Relaxed structures from a DFT study of the etch step *PtF2 + *F → PtF3(g) (the Pt is an adatom, and takes F from the terrace) on Pt(111) with 0.9 F per nm² on its terrace

They can include metastable forms and reference structures, such as a clean host or a free molecule. Learned potentials proposed many of the starting structures, and made any amorphous part.

A slab (3 F and 65 Pt atoms), relaxed in r2SCAN+rVV10 with the first 32 atoms held:
68
Lattice="11.1024 0 0 -5.5512 9.615 0 0 0 22.5" pbc="T T F"
Pt 0 1.603 6
Pt 2.776 1.603 6
Pt 5.551 1.603 6
Pt 8.327 1.603 6
Pt -1.388 4.006 6
Pt 1.388 4.006 6
Pt 4.163 4.006 6
Pt 6.939 4.006 6
Pt -2.776 6.41 6
Pt 0 6.41 6
Pt 2.776 6.41 6
Pt 5.551 6.41 6
Pt -4.163 8.814 6
Pt -1.388 8.814 6
Pt 1.388 8.814 6
Pt 4.163 8.814 6
Pt 1.388 0.801 8.266
Pt 4.163 0.801 8.266
Pt 6.939 0.801 8.266
Pt 9.715 0.801 8.266
Pt 0 3.205 8.266
Pt 2.776 3.205 8.266
Pt 5.551 3.205 8.266
Pt 8.327 3.205 8.266
Pt -1.388 5.609 8.266
Pt 1.388 5.609 8.266
Pt 4.163 5.609 8.266
Pt 6.939 5.609 8.266
Pt -2.776 8.012 8.266
Pt 0 8.012 8.266
Pt 2.776 8.012 8.266
Pt 5.551 8.012 8.266
Pt 5.545 -0.001 10.503
Pt 8.328 0.002 10.497
Pt 1.382 2.419 10.529
Pt 4.168 2.409 10.515
Pt 6.941 2.399 10.502
Pt 9.713 2.396 10.502
Pt -0.001 4.809 10.513
Pt 2.774 4.804 10.513
Pt 8.324 4.808 10.502
Pt -1.369 7.201 10.522
Pt 1.391 7.214 10.506
Pt 6.926 7.205 10.523
Pt -5.545 9.611 10.499
Pt -2.775 9.607 10.486
Pt 5.546 4.813 10.555
Pt 4.155 7.202 10.553
Pt 2.78 1.55 12.784
Pt -0.014 1.57 12.799
Pt 5.579 1.573 12.8
Pt 8.332 1.597 12.806
Pt 1.378 3.909 12.78
Pt 4.215 3.942 12.788
Pt -1.396 3.988 12.775
Pt 6.982 3.968 12.791
Pt -2.781 6.406 12.785
Pt -0.068 6.453 12.786
Pt 2.828 6.453 12.767
Pt -4.148 8.827 12.789
Pt -1.398 8.836 12.8
Pt 1.392 8.833 12.776
Pt 4.168 8.858 12.786
Pt 5.593 6.429 12.857
F 5.588 6.459 14.804
F 3.745 4.16 14.941
Pt 2.075 5.2 14.901
F 0.396 6.22 14.962

A slab (3 F and 65 Pt atoms), relaxed in r2SCAN+rVV10 with the first 32 atoms held:
68
Lattice="11.1024 0 0 -5.5512 9.615 0 0 0 22.5" pbc="T T F"
Pt 0 1.603 6
Pt 2.776 1.603 6
Pt 5.551 1.603 6
Pt 8.327 1.603 6
Pt -1.388 4.006 6
Pt 1.388 4.006 6
Pt 4.163 4.006 6
Pt 6.939 4.006 6
Pt -2.776 6.41 6
Pt 0 6.41 6
Pt 2.776 6.41 6
Pt 5.551 6.41 6
Pt -4.163 8.814 6
Pt -1.388 8.814 6
Pt 1.388 8.814 6
Pt 4.163 8.814 6
Pt 1.388 0.801 8.266
Pt 4.163 0.801 8.266
Pt 6.939 0.801 8.266
Pt 9.715 0.801 8.266
Pt 0 3.205 8.266
Pt 2.776 3.205 8.266
Pt 5.551 3.205 8.266
Pt 8.327 3.205 8.266
Pt -1.388 5.609 8.266
Pt 1.388 5.609 8.266
Pt 4.163 5.609 8.266
Pt 6.939 5.609 8.266
Pt -2.776 8.012 8.266
Pt 0 8.012 8.266
Pt 2.776 8.012 8.266
Pt 5.551 8.012 8.266
Pt 8.33 0.002 10.502
Pt -1.391 2.41 10.503
Pt 1.387 2.403 10.506
Pt 4.165 2.408 10.513
Pt 6.935 2.397 10.516
Pt -2.769 4.812 10.485
Pt 0.018 4.798 10.522
Pt 2.774 4.809 10.513
Pt 5.535 4.806 10.529
Pt -4.157 7.209 10.499
Pt -1.389 7.226 10.523
Pt 1.385 7.215 10.502
Pt 4.168 7.217 10.502
Pt 5.55 9.614 10.496
Pt 2.777 0.015 10.55
Pt 5.539 0 10.557
Pt 2.765 1.538 12.765
Pt -0.015 1.592 12.776
Pt 5.633 1.592 12.79
Pt 8.366 1.595 12.801
Pt -1.413 4.006 12.8
Pt 1.316 4.046 12.786
Pt 6.987 4.032 12.784
Pt 4.242 4.066 12.78
Pt -2.779 6.392 12.787
Pt 0.001 6.419 12.785
Pt 2.788 6.428 12.777
Pt 5.572 6.441 12.798
Pt -4.201 8.79 12.783
Pt 1.443 8.798 12.792
Pt 4.171 8.814 12.806
Pt -1.381 8.771 12.857
F -1.453 8.769 14.804
F 5.202 1.883 14.943
Pt 3.469 2.815 14.901
F 1.75 3.767 14.963

A slab (3 F and 65 Pt atoms), relaxed in r2SCAN+rVV10 with the first 32 atoms held:
68
Lattice="11.1024 0 0 -5.5512 9.615 0 0 0 22.5" pbc="T T F"
Pt 0 1.603 6
Pt 2.776 1.603 6
Pt 5.551 1.603 6
Pt 8.327 1.603 6
Pt -1.388 4.006 6
Pt 1.388 4.006 6
Pt 4.163 4.006 6
Pt 6.939 4.006 6
Pt -2.776 6.41 6
Pt 0 6.41 6
Pt 2.776 6.41 6
Pt 5.551 6.41 6
Pt -4.163 8.814 6
Pt -1.388 8.814 6
Pt 1.388 8.814 6
Pt 4.163 8.814 6
Pt 1.388 0.801 8.266
Pt 4.163 0.801 8.266
Pt 6.939 0.801 8.266
Pt 9.715 0.801 8.266
Pt 0 3.205 8.266
Pt 2.776 3.205 8.266
Pt 5.551 3.205 8.266
Pt 8.327 3.205 8.266
Pt -1.388 5.609 8.266
Pt 1.388 5.609 8.266
Pt 4.163 5.609 8.266
Pt 6.939 5.609 8.266
Pt -2.776 8.012 8.266
Pt 0 8.012 8.266
Pt 2.776 8.012 8.266
Pt 5.551 8.012 8.266
Pt 2.769 0.019 10.531
Pt 5.549 0.005 10.513
Pt 1.388 2.402 10.511
Pt 4.159 2.401 10.506
Pt 6.934 2.399 10.517
Pt 9.711 2.407 10.503
Pt -2.774 4.813 10.492
Pt 0.018 4.793 10.531
Pt 2.771 4.816 10.543
Pt 5.531 4.801 10.527
Pt -4.156 7.21 10.493
Pt -1.389 7.21 10.488
Pt 1.393 7.204 10.533
Pt 4.157 7.207 10.528
Pt 2.778 9.614 10.505
Pt 5.553 9.607 10.495
Pt 2.773 1.505 12.782
Pt -0.019 1.583 12.774
Pt 5.605 1.576 12.792
Pt 8.35 1.593 12.799
Pt -1.43 4.003 12.801
Pt 1.283 4.034 12.784
Pt 4.25 4.034 12.769
Pt 6.984 4.022 12.785
Pt -2.774 6.406 12.807
Pt -0.044 6.434 12.787
Pt 2.786 6.43 12.84
Pt 5.597 6.435 12.78
Pt -4.175 8.782 12.799
Pt -1.388 8.769 12.788
Pt 1.395 8.814 12.783
Pt 4.178 8.831 12.788
F 2.831 6.417 14.789
Pt 3.421 2.822 14.9
F 1.68 3.736 14.913
F 5.143 1.879 14.996

A molecule (3 F and 1 Pt atoms, net moment 1 μB), relaxed in r2SCAN+rVV10:
4
pbc="F F F"
Pt -0.241 -0.345 0.116
F -1.756 0.35 -0.711
F 1.21 -1.143 0.964
F 0.788 1.138 -0.369

A slab (3 F and 65 Pt atoms), relaxed in r2SCAN+rVV10 with the first 32 atoms held:
68
Lattice="11.1024 0 0 -5.5512 9.615 0 0 0 22.5" pbc="T T F"
Pt 0 1.603 6
Pt 2.776 1.603 6
Pt 5.551 1.603 6
Pt 8.327 1.603 6
Pt -1.388 4.006 6
Pt 1.388 4.006 6
Pt 4.163 4.006 6
Pt 6.939 4.006 6
Pt -2.776 6.41 6
Pt 0 6.41 6
Pt 2.776 6.41 6
Pt 5.551 6.41 6
Pt -4.163 8.814 6
Pt -1.388 8.814 6
Pt 1.388 8.814 6
Pt 4.163 8.814 6
Pt 1.388 0.801 8.266
Pt 4.163 0.801 8.266
Pt 6.939 0.801 8.266
Pt 9.715 0.801 8.266
Pt 0 3.205 8.266
Pt 2.776 3.205 8.266
Pt 5.551 3.205 8.266
Pt 8.327 3.205 8.266
Pt -1.388 5.609 8.266
Pt 1.388 5.609 8.266
Pt 4.163 5.609 8.266
Pt 6.939 5.609 8.266
Pt -2.776 8.012 8.266
Pt 0 8.012 8.266
Pt 2.776 8.012 8.266
Pt 5.551 8.012 8.266
Pt -0.004 0.008 10.504
Pt 2.772 0.003 10.503
Pt 5.542 0.001 10.493
Pt 8.313 0.007 10.505
Pt 1.379 2.405 10.504
Pt 4.152 2.424 10.522
Pt 6.932 2.417 10.527
Pt 9.709 2.408 10.509
Pt -0.012 4.817 10.504
Pt 2.766 4.813 10.519
Pt 5.542 4.814 10.508
Pt 8.312 4.808 10.527
Pt -1.393 7.22 10.493
Pt 1.403 7.204 10.539
Pt 4.156 7.22 10.519
Pt 6.917 7.213 10.522
Pt -0.013 1.613 12.802
Pt 2.749 1.601 12.794
Pt 5.527 1.579 12.781
Pt 8.328 1.6 12.799
Pt -1.381 4.01 12.8
Pt 1.35 4.003 12.779
Pt 4.143 3.976 12.793
Pt 6.971 3.993 12.808
Pt -2.765 6.447 12.781
Pt -0.051 6.425 12.799
Pt 5.567 6.445 12.796
Pt 2.684 6.466 12.812
Pt -4.174 8.841 12.794
Pt -1.41 8.829 12.798
Pt 1.351 8.855 12.799
Pt 4.149 8.852 12.779
Pt 4.818 5.226 14.934
F 6.531 4.235 14.96
F 3.107 6.215 14.95
F 4.807 5.204 16.839
